Relaxed structures: Pna21 ZnSiN2(120) on P63/mmc AgAlO2(11-20)

1 cell of ZnSiN2(120) on 1 of AgAlO2(11-20), with [001] along [1-100]; the film is strained by +0.4% and −1.0% in the plane and +0.2% along its normal. The learned potential PET-MAD placed the film on the substrate, for up to three pairs of terminations. DFT then relaxed up to 6 Å on each side of the interface, with the rest of the substrate held and the rest of the film rigid, and the same atoms of each slab alone.

The interface (26 Ag, 26 Al, 56 N, 52 O, 28 Si and 28 Zn atoms), relaxed in r2SCAN+rVV10:
216
Lattice="4.9696 0 0 0 12.2236 0 0 0 50.4" pbc="T T F"
O 3.514 0.934 7.137
Ag 3.475 3.053 7.075
O 3.511 5.17 7.142
O 1.46 7.045 7.138
Ag 1.503 9.163 7.077
O 1.459 11.281 7.144
Al 0.001 6.108 7.44
Al 0.001 12.221 7.441
Al 2.485 6.11 8.496
Al 2.485 12.222 8.495
Ag 0.902 3.055 8.572
Ag 4.072 9.167 8.572
O 0.892 0.98 8.659
O 0.891 5.129 8.659
O 4.079 7.09 8.658
O 4.079 11.242 8.66
O 3.331 0.947 10.04
Ag 3.35 3.056 10.023
O 3.33 5.163 10.042
O 1.64 7.058 10.04
Ag 1.623 9.167 10.022
O 1.639 11.276 10.041
Al 4.969 0 10.116
Al 4.969 6.112 10.116
Al 2.484 0.001 11.469
O 0.833 0.955 11.504
Ag 0.843 3.057 11.477
O 0.832 5.155 11.505
Al 2.485 6.112 11.469
O 4.137 7.067 11.505
Ag 4.129 9.168 11.477
O 4.136 11.268 11.505
Al 0 0 12.924
O 3.313 0.954 12.924
Ag 3.313 3.056 12.924
O 3.313 5.158 12.924
Al 0 6.112 12.924
O 1.657 7.065 12.924
Ag 1.657 9.168 12.924
O 1.657 11.27 12.924
Al 2.485 0 14.359
O 0.828 0.954 14.359
Ag 0.828 3.056 14.359
O 0.828 5.158 14.359
Al 2.485 6.112 14.359
O 4.141 7.065 14.359
Ag 4.141 9.168 14.359
O 4.141 11.27 14.359
Al 0 0 15.793
O 3.313 0.954 15.793
Ag 3.313 3.056 15.793
O 3.313 5.158 15.793
Al 0 6.112 15.793
O 1.657 7.065 15.793
Ag 1.657 9.168 15.793
O 1.657 11.27 15.793
Al 2.485 0 17.228
O 0.828 0.954 17.228
Ag 0.828 3.056 17.228
O 0.828 5.158 17.228
Al 2.485 6.112 17.228
O 4.141 7.065 17.228
Ag 4.141 9.168 17.228
O 4.141 11.27 17.228
Al 0 0 18.662
O 3.313 0.954 18.662
Ag 3.313 3.056 18.662
O 3.313 5.158 18.662
Al 0 6.112 18.662
O 1.657 7.065 18.662
Ag 1.657 9.168 18.662
O 1.657 11.27 18.662
Al 2.472 0.002 20.088
O 0.814 0.957 20.077
Ag 0.854 3.055 20.091
O 0.84 5.164 20.122
Al 2.492 6.111 20.123
O 4.147 7.059 20.141
Ag 4.115 9.163 20.099
O 4.13 11.256 20.08
Ag 1.595 9.17 21.44
O 3.295 0.942 21.496
Ag 3.378 3.042 21.468
O 1.626 11.268 21.494
Al 4.942 12.214 21.514
O 3.336 5.158 21.591
Al 0.022 6.106 21.574
O 1.677 7.067 21.584
O 0.801 0.996 22.9
Ag 1 3.074 22.965
O 0.867 5.178 23.002
Al 2.513 6.085 23.043
Ag 3.94 9.136 22.999
O 4.106 11.261 22.964
Al 2.45 12.204 22.964
O 4.163 6.978 23.137
Ag 1.368 9.225 24.122
Ag 3.579 2.974 24.203
Al 4.953 0.135 24.341
O 3.253 0.934 24.304
O 1.544 11.302 24.289
Al 0.051 5.996 24.483
O 1.826 7.117 24.458
O 3.131 5.009 24.587
N 0.539 4.71 25.793
N 0.284 1.108 26.003
Zn 2.236 1.408 26.055
Si 2.22 4.697 26.072
Si 1.941 7.517 26.144
N 0.225 7.676 26.196
Zn 2.028 10.724 26.205
N 0.02 10.576 26.385
Zn 4.779 2.984 26.745
N 2.754 8.908 26.776
N 2.625 6.139 26.921
N 2.709 3.264 26.962
Si 4.496 9.051 26.973
Si 4.652 12.109 27.083
Zn 4.618 5.997 27.15
N 2.918 12.169 27.25
N 0.416 0.042 28.645
Si 2.177 3.12 28.678
N 0.046 8.954 28.673
Si 2.144 0.074 28.781
N 0.441 3.286 28.754
Zn 2.076 9.182 28.754
Zn 2.133 6.101 28.865
N 0.133 6.087 29.056
N 2.629 1.614 29.449
N 2.914 4.39 29.595
Zn 4.653 1.599 29.656
Si 4.642 4.538 29.691
Si 4.6 7.626 29.708
Zn 4.622 10.702 29.669
N 2.605 10.911 29.748
N 2.871 7.65 29.88
N 0.405 7.763 31.246
N 0.118 4.469 31.382
Si 2.135 7.77 31.434
Si 2.134 10.823 31.429
Zn 2.142 1.607 31.453
Zn 2.143 4.67 31.464
N 0.405 10.982 31.528
N 0.121 1.584 31.673
N 2.607 9.3 32.142
N 2.889 12.126 32.286
Si 4.619 0.06 32.386
Si 4.619 3.114 32.382
Zn 4.628 6.215 32.35
N 2.605 6.414 32.435
Zn 4.629 9.278 32.362
N 2.89 3.12 32.569
N 0.405 3.257 33.933
Si 2.135 3.265 34.121
Si 2.134 6.318 34.116
Zn 2.142 9.325 34.14
N 0.118 12.188 34.068
Zn 2.143 0.164 34.151
N 0.405 6.477 34.215
N 0.121 9.302 34.359
N 2.607 4.795 34.829
Zn 4.628 1.71 35.037
Zn 4.629 4.772 35.048
N 2.889 7.62 34.973
N 2.605 1.909 35.121
Si 4.619 7.778 35.072
Si 4.619 10.832 35.069
N 2.89 10.838 35.256
N 0.405 10.976 36.619
Si 2.134 1.812 36.802
Zn 2.142 4.82 36.826
N 0.118 7.682 36.755
Zn 2.143 7.882 36.837
Si 2.135 10.983 36.807
N 0.405 1.971 36.901
N 0.121 4.796 37.046
N 2.607 0.289 37.515
Zn 4.629 0.267 37.735
N 2.889 3.115 37.66
Zn 4.628 9.428 37.723
Si 4.619 3.273 37.759
Si 4.619 6.326 37.755
N 2.605 9.627 37.808
N 2.89 6.332 37.943
N 0.402 6.468 39.315
N 0.132 3.178 39.439
Zn 2.165 0.308 39.545
Zn 2.152 3.366 39.527
Si 2.141 6.488 39.5
Si 2.154 9.553 39.505
N 0.416 9.707 39.58
N 0.14 0.301 39.718
N 2.598 8.012 40.217
Zn 4.6 4.898 40.33
Zn 4.602 8.027 40.284
Si 4.607 1.816 40.424
N 2.903 10.837 40.354
Si 4.613 11.017 40.416
N 2.587 5.131 40.491
N 2.885 1.851 40.599
N 0.407 1.948 41.989
N 0.144 10.895 42.121
Si 2.158 1.945 42.225
Si 2.155 4.99 42.206
N 0.416 5.181 42.336
Zn 2.117 8.063 42.343
N 0.147 8.04 42.428
Zn 2.09 11.171 42.547
Si 4.477 6.518 42.748
Zn 4.505 3.467 42.84
Si 4.351 9.538 42.794
N 2.6 3.501 42.852
Zn 4.455 0.423 42.951
N 2.878 6.333 42.99
N 2.608 0.663 43.21
N 2.835 9.552 43.343

The strained slab of Pna21 ZnSiN2(120) alone (56 N, 28 Si and 28 Zn atoms), relaxed in r2SCAN+rVV10:
112
Lattice="4.9696 0 0 0 12.2236 0 0 0 30.72" pbc="T T F"
N 0.341 4.551 6.604
N 0.117 1.214 6.736
Zn 1.97 1.456 7.003
N 0.385 7.771 6.955
N 0.11 10.599 7.101
Zn 2.017 10.637 7.105
Si 1.858 4.564 7.151
Si 1.983 7.586 7.202
Zn 4.566 2.93 7.388
N 2.623 6.063 7.517
Zn 4.595 6.042 7.602
N 2.89 8.919 7.632
Si 4.631 9.109 7.744
Si 4.632 12.155 7.717
N 2.618 3.207 7.828
N 2.886 12.154 7.965
N 0.393 0.027 9.347
Si 2.114 0.06 9.527
Si 2.124 3.084 9.535
N 0.094 8.969 9.46
N 0.417 3.267 9.602
Zn 2.104 9.204 9.62
N 0.108 6.091 9.735
Zn 2.11 6.075 9.676
N 2.616 1.574 10.233
Zn 4.642 1.571 10.401
N 2.897 4.395 10.371
Si 4.634 4.549 10.446
Zn 4.627 10.736 10.422
Si 4.617 7.614 10.453
N 2.607 10.922 10.515
N 2.879 7.634 10.64
N 0.398 7.767 12.013
N 0.111 4.473 12.148
Zn 2.134 1.611 12.22
Zn 2.136 4.674 12.231
Si 2.127 7.774 12.2
Si 2.127 10.827 12.195
N 0.398 10.986 12.294
N 0.113 1.588 12.439
N 2.599 9.304 12.908
Si 4.612 3.117 13.149
Zn 4.621 6.219 13.117
Zn 4.621 9.281 13.128
N 2.881 12.13 13.053
Si 4.612 0.064 13.152
N 2.598 6.418 13.201
N 2.882 3.123 13.336
N 0.398 3.261 14.699
N 0.111 12.191 14.835
Zn 2.136 0.168 14.917
Si 2.127 3.269 14.887
Si 2.127 6.322 14.882
Zn 2.134 9.329 14.906
N 0.398 6.481 14.981
N 0.113 9.306 15.126
N 2.599 4.799 15.595
N 2.881 7.624 15.739
Zn 4.621 1.714 15.803
Zn 4.621 4.776 15.815
Si 4.612 7.782 15.838
Si 4.612 10.836 15.835
N 2.598 1.912 15.887
N 2.882 10.841 16.022
N 0.398 10.979 17.386
N 0.111 7.686 17.521
Si 2.127 1.816 17.569
Zn 2.134 4.824 17.593
Zn 2.136 7.886 17.604
Si 2.127 10.987 17.573
N 0.398 1.975 17.668
N 0.113 4.8 17.812
N 2.599 0.293 18.281
N 2.881 3.119 18.426
Zn 4.621 0.271 18.501
Si 4.612 3.277 18.525
Si 4.612 6.33 18.521
Zn 4.621 9.432 18.49
N 2.598 9.631 18.574
N 2.882 6.336 18.709
N 0.395 6.472 20.081
N 0.124 3.181 20.205
Zn 2.158 0.312 20.311
Zn 2.144 3.37 20.293
Si 2.134 6.492 20.266
Si 2.147 9.557 20.272
N 0.409 9.711 20.346
N 0.133 0.305 20.485
N 2.591 8.016 20.983
Zn 4.592 4.902 21.096
Zn 4.595 8.031 21.05
N 2.896 10.841 21.12
Si 4.599 1.82 21.19
Si 4.606 11.021 21.182
N 2.58 5.135 21.257
N 2.878 1.855 21.365
N 0.4 1.952 22.755
N 0.137 10.899 22.887
Si 2.15 1.949 22.991
Si 2.147 4.994 22.972
N 0.408 5.185 23.102
Zn 2.109 8.067 23.11
N 0.14 8.044 23.194
Zn 2.083 11.174 23.313
Si 4.469 6.522 23.514
N 2.592 3.505 23.619
Zn 4.497 3.471 23.606
Si 4.343 9.542 23.561
Zn 4.447 0.427 23.718
N 2.87 6.337 23.756
N 2.6 0.667 23.976
N 2.828 9.556 24.11
